Relaxed surfaces of La5O2NS4 (C2/m)

Miller indices refer to the conventional cell with roughly a = 15.7 Å, b = 4.1 Å, c = 16.8 Å, beta = 101.1°. A slab's termination, or an adsorbate's site, needn't be the most stable one. Unless it was free, the lattice is the bulk crystal's, which may come from another functional.

A (001) slab (20 La, 4 N, 8 O and 16 S atoms), relaxed in r2SCAN with the first 26 atoms held:
48
Lattice="8.1537 0 0 2.059 7.9319 0 0 0 32.1188" pbc="T T F"
La 6.845 2.456 12.089
La 7.874 6.422 12.089
La 2.339 1.51 12.897
La 3.368 5.475 12.897
O 8.35 2.066 13.906
O 9.379 6.032 13.906
S 5.116 0.789 14.133
O 2.837 3.497 14.081
S 6.146 4.754 14.133
O 3.866 7.463 14.081
La 7.885 0.07 15.251
La 8.915 4.036 15.251
La 4.461 3.075 15.894
La 5.491 7.041 15.894
S 2.165 1.555 16.503
S 3.194 5.521 16.503
S 7.067 2.399 17.166
S 8.097 6.365 17.166
La 5.699 0.637 19.195
S 4.149 3.156 19.181
La 6.728 4.603 19.195
S 5.179 7.122 19.181
La 1.377 1.759 19.317
La 2.407 5.725 19.317
N 7.863 0.075 19.915
N 8.893 4.041 19.915
S 2.209 1.515 8.083
S 8.131 6.359 8.345
S 6.934 2.422 8.37
La 4.686 0.89 9.11
La 5.932 4.834 9.186
La 0.219 0.027 9.705
La 1.287 3.778 9.687
S 4.07 3.226 10.852
O 7.365 4.432 10.873
S 5.079 7.098 10.871
O 6.376 0.469 10.962
O 1.872 5.844 11.026
O 0.794 1.938 11.096
N 5.334 0.851 21.523
N 6.322 4.566 21.53
La 4.558 3.051 21.98
S 3.004 5.595 22.201
La 5.758 6.971 22.17
La 7.488 0.12 22.274
La 8.546 4.186 22.279
S 1.861 1.62 22.367
S 7.875 6.421 23.895

A (201) slab (20 La, 4 N, 8 O and 16 S atoms), relaxed in r2SCAN:
48
Lattice="4.0974 0 0 -2.0487 19.8733 0 0 0 27.9622" pbc="T T F"
S 0 8.747 7.828
N 2.049 4.669 8.284
O 0 15.876 8.497
La 0 5.904 8.705
La 2.049 10.138 9.027
S 0 12.394 9.035
La 2.049 14.777 8.969
La 2.049 2.695 9.112
S 0 0.353 9.295
La 0 17.914 9.528
O 2.049 16.891 10.226
S 2.049 7.269 10.615
S 0 3.656 10.899
O 2.049 14.157 11.217
S 2.049 10.651 11.935
La 0 13.012 11.971
La 0 8.469 12.335
La 0 0.872 12.395
S 0 18.593 12.412
La 2.049 16.172 12.537
La 2.049 5.161 12.747
O 0 15.195 13.17
N 0 6.31 13.373
S 2.049 2.362 13.636
S 2.049 13.1 14.326
N 0 9.151 14.589
O 0 0.267 14.792
La 2.049 10.301 15.215
La 0 19.163 15.425
La 0 6.993 15.627
La 0 14.59 15.567
S 2.049 16.743 15.55
La 0 2.45 15.991
S 2.049 4.81 16.028
O 2.049 1.305 16.745
S 0 11.806 17.063
S 2.049 8.193 17.347
O 0 18.445 17.736
La 2.049 17.422 18.434
S 0 15.109 18.668
S 0 3.068 18.927
La 2.049 5.324 18.935
La 2.049 12.767 18.85
La 2.049 0.685 18.993
La 0 9.558 19.257
O 2.049 19.459 19.465
N 2.049 10.793 19.678
S 0 6.715 20.134

A (001) slab (10 La, 2 N, 4 O and 8 S atoms), relaxed in r2SCAN:
24
Lattice="4.0974 0 0 -2.0487 7.8921 0 0 0 30.4844" pbc="T T F"
N 0 0.281 8.063
S 2.049 4.528 8.414
La 0 6.961 8.404
La 0 2.395 8.655
S 2.049 1.675 10.642
S 0 6.197 11.194
La 2.049 4.36 11.823
La 0 0.266 12.491
S 0 3.145 13.6
O 2.049 6.024 13.65
O 2.048 0.318 13.834
La 0 6.001 14.848
La 2.049 1.891 15.636
O 0 7.574 16.65
O 0 1.868 16.834
S 2.049 4.747 16.884
La 2.048 7.626 17.993
La 0 3.532 18.661
S 2.049 1.695 19.29
S 0 6.217 19.842
La 2.048 5.498 21.829
La 2.049 0.932 22.08
S 0 3.364 22.07
N 2.048 7.611 22.422

A (101) slab (20 La, 4 N, 8 O and 16 S atoms), relaxed in r2SCAN:
48
Lattice="4.0974 0 0 0 25.151 0 0 0 25.5026" pbc="T T F"
N 0 21.311 8.015
La 0 12.51 8.079
S 2.049 14.392 8.314
La 2.049 22.552 8.309
S 2.049 10.493 8.412
O 0 6.183 8.725
La 0 19.58 9.296
La 0 8.331 9.388
S 0 24.409 9.538
La 2.049 5.289 9.654
S 2.049 17.462 10.117
S 0 3.055 10.217
O 2.049 7.678 10.256
O 0 12.745 10.322
La 0 15.223 10.639
S 2.049 21.017 10.724
La 2.049 0.997 10.928
La 2.049 11.995 11.336
O 2.049 14.346 11.785
S 0 6.015 11.909
S 0 9.838 12.113
La 0 23.05 12.219
N 2.049 24.299 12.481
La 2.049 7.737 12.692
La 2.049 18.717 12.811
N 2.049 2.154 13.022
La 0 3.404 13.284
S 0 16.615 13.39
S 0 20.439 13.593
O 2.049 12.108 13.718
La 2.049 14.459 14.166
La 2.049 0.305 14.575
S 2.049 5.436 14.778
La 0 11.231 14.864
O 0 13.708 15.18
O 2.049 18.775 15.246
S 0 23.398 15.286
S 2.049 8.991 15.386
La 2.049 21.164 15.848
S 0 2.045 15.964
La 0 18.123 16.114
La 0 6.873 16.207
O 0 20.271 16.777
S 2.049 15.961 17.091
La 2.049 3.901 17.194
S 2.049 12.062 17.188
La 0 13.943 17.423
N 0 5.143 17.488

A (31-5) slab (50 La, 10 N, 20 O and 40 S atoms), relaxed in r2SCAN:
120
Lattice="10.003 0 0 4.8806 21.7448 0 0 0 26.7468" pbc="T T F"
S 2.72 11.089 7.828
La 5.448 14.449 8.017
La 5.282 10.095 8.054
S 7.317 12.307 8.055
S 12.443 14.826 8.111
La 5.42 6.266 8.278
La 9.25 14.975 8.337
La 5.155 2.389 8.416
O 4.222 8.122 8.385
S 7.519 8.303 8.361
S 7.349 0.425 8.518
O 4.182 4.404 8.491
N 7.155 15.684 8.501
S 7.49 4.196 8.629
O 10.861 4.299 8.755
S 2.512 1.506 8.879
O 10.703 8.379 8.939
S 7.337 19.518 8.876
La 10.357 19.643 8.923
La 9.819 2.365 9.008
La 9.684 10.37 9.044
La 9.717 6.302 9.147
N 12.393 18.754 9.051
La 14.386 19.826 9.119
La 2.624 8.481 10.193
La 12.693 12.467 10.213
La 12.807 16.822 10.171
S 9.912 13.173 10.325
La 2.615 4.356 10.366
S 9.868 16.892 10.408
La 6.844 17.192 10.471
O 1.497 6.406 10.789
S 4.958 10.512 10.835
O 11.407 10.453 10.756
S 4.844 14.42 10.766
N 4.711 18.194 10.781
N 10.04 20.557 11.045
S 4.99 6.313 11.085
O 8.418 10.415 11.069
S 5.011 2.441 11.189
O 8.521 6.434 11.161
La 7.829 21.516 11.235
S 14.787 21.734 11.27
La 7.163 12.507 11.453
La 7.005 0.173 11.595
S 9.912 3.578 11.568
La 7.244 4.389 11.632
La 7.236 8.404 11.566
S 7.477 15.31 12.708
La 10.408 18.854 12.659
La 10.198 10.566 12.772
La 10.203 14.538 12.786
La 10.225 6.462 12.891
S 7.442 19.009 12.946
La 4.346 19.231 12.927
O 8.967 8.56 13.242
O 8.866 12.488 13.202
S 12.313 16.589 13.158
S 12.405 12.645 13.305
N 12.163 20.274 13.27
S 2.432 8.448 13.442
N 2.674 0.819 13.476
O 5.97 8.604 13.545
O 5.869 12.532 13.505
S 2.523 4.503 13.589
La 0.488 1.862 13.82
S 7.395 2.083 13.801
La 4.612 14.63 13.855
S 7.359 5.782 14.039
La 4.634 6.554 13.961
La 4.638 10.527 13.975
La 4.428 2.238 14.088
La 7.592 16.703 15.115
La 7.6 12.688 15.181
S 4.924 17.515 15.178
La 7.832 20.92 15.152
La 7.673 8.585 15.294
S 4.93 21.103 15.477
La 11.888 21.321 15.512
O 6.315 14.658 15.586
S 9.825 18.651 15.558
N 4.797 0.535 15.702
O 6.418 10.677 15.678
S 9.846 14.779 15.662
S 9.878 10.58 15.912
N 10.125 2.898 15.966
S 9.992 6.672 15.981
O 3.429 10.64 15.99
O 3.337 14.686 15.958
La 7.992 3.9 16.276
S 4.968 4.2 16.338
S 4.924 7.919 16.422
La 12.221 16.736 16.381
La 2.144 8.625 16.534
La 2.029 4.27 16.575
La 12.213 12.611 16.554
La 0.45 1.266 17.627
La 5.119 14.791 17.599
N 2.443 2.339 17.696
La 5.152 10.722 17.703
La 5.017 18.727 17.739
La 4.479 1.449 17.823
O 4.133 12.714 17.808
S 7.499 1.574 17.871
S 12.324 19.586 17.868
O 3.975 16.793 17.991
S 7.346 16.896 18.118
N 7.681 5.408 18.246
S 7.487 20.668 18.229
O 10.654 16.688 18.256
La 9.681 18.703 18.331
La 5.586 6.118 18.41
S 7.318 12.789 18.386
O 10.614 12.97 18.362
La 9.416 14.827 18.469
S 2.393 6.266 18.636
La 9.388 6.643 18.73
S 7.519 8.785 18.692
La 9.554 10.997 18.693
S 12.116 10.003 18.919

A (001) slab (40 La, 8 N, 16 O and 32 S atoms), relaxed in r2SCAN with the first 54 atoms held:
96
Lattice="8.1537 0 0 2.059 7.9319 0 0 0 48.5977" pbc="T T F"
La 7.885 0.07 15.251
La 8.915 4.036 15.251
La 4.461 3.075 15.894
La 5.491 7.041 15.894
S 2.165 1.555 16.503
S 3.194 5.521 16.503
S 7.067 2.399 17.166
S 8.097 6.365 17.166
La 5.699 0.637 19.195
S 4.149 3.156 19.181
La 6.728 4.603 19.195
S 5.179 7.122 19.181
La 1.377 1.759 19.317
La 2.407 5.725 19.317
N 7.863 0.075 19.915
N 8.893 4.041 19.915
N 5.331 0.733 21.55
N 6.361 4.699 21.55
La 4.693 3.015 22.148
La 5.722 6.981 22.148
La 7.495 0.171 22.27
S 1.921 1.618 22.284
La 8.525 4.137 22.27
S 2.95 5.584 22.284
S 7.156 2.375 24.299
S 8.186 6.341 24.299
S 3.905 3.219 24.962
S 4.935 7.185 24.962
La 1.609 1.699 25.571
La 2.638 5.665 25.571
La 5.309 0.738 26.214
La 6.338 4.704 26.214
S 8.078 0.02 27.332
S 9.108 3.986 27.332
O 3.234 1.277 27.384
O 4.263 5.243 27.384
O 5.874 2.708 27.559
O 6.903 6.674 27.559
La 3.731 3.265 28.568
La 4.761 7.231 28.568
La 7.379 2.318 29.376
La 8.409 6.284 29.376
O 5.237 2.874 30.385
O 6.266 6.84 30.385
O 6.848 0.339 30.56
S 2.003 1.597 30.612
O 7.877 4.305 30.56
S 3.033 5.563 30.612
La 4.772 0.878 31.73
La 5.802 4.844 31.73
La 1.348 3.883 32.373
La 2.377 7.849 32.373
S 7.205 2.363 32.982
S 8.235 6.329 32.982
S 2.206 1.528 8.085
S 6.926 2.429 8.35
S 8.12 6.364 8.365
La 4.683 0.893 9.111
La 5.925 4.832 9.206
La 0.219 0.06 9.699
La 1.264 3.767 9.692
S 4.057 3.223 10.857
O 7.354 4.419 10.891
S 5.076 7.108 10.869
O 6.37 0.49 10.962
O 1.878 5.852 11.012
O 0.77 1.939 11.109
La 6.798 2.453 12.148
La 7.92 6.43 12.068
La 2.33 1.51 12.906
La 3.362 5.478 12.852
O 8.342 2.063 13.923
O 9.384 6.034 13.885
S 5.109 0.784 14.133
O 2.832 3.493 14.077
S 6.15 4.76 14.134
O 3.862 7.468 14.079
S 4.984 7.173 33.632
S 3.965 3.206 33.659
S 9.158 3.965 35.594
S 0.024 0 35.676
La 2.578 1.456 35.669
La 3.62 5.399 35.676
La 6.381 2.566 35.821
La 7.44 6.552 35.791
N 4.727 0.87 36.418
N 5.786 4.88 36.424
N 2.2 1.67 37.995
N 3.192 5.365 38.001
La 1.415 3.869 38.426
La 2.623 7.784 38.642
S 8.033 6.416 38.688
La 4.345 0.933 38.767
S 6.878 2.431 38.843
La 5.419 5.005 38.771
S 4.73 7.237 40.381
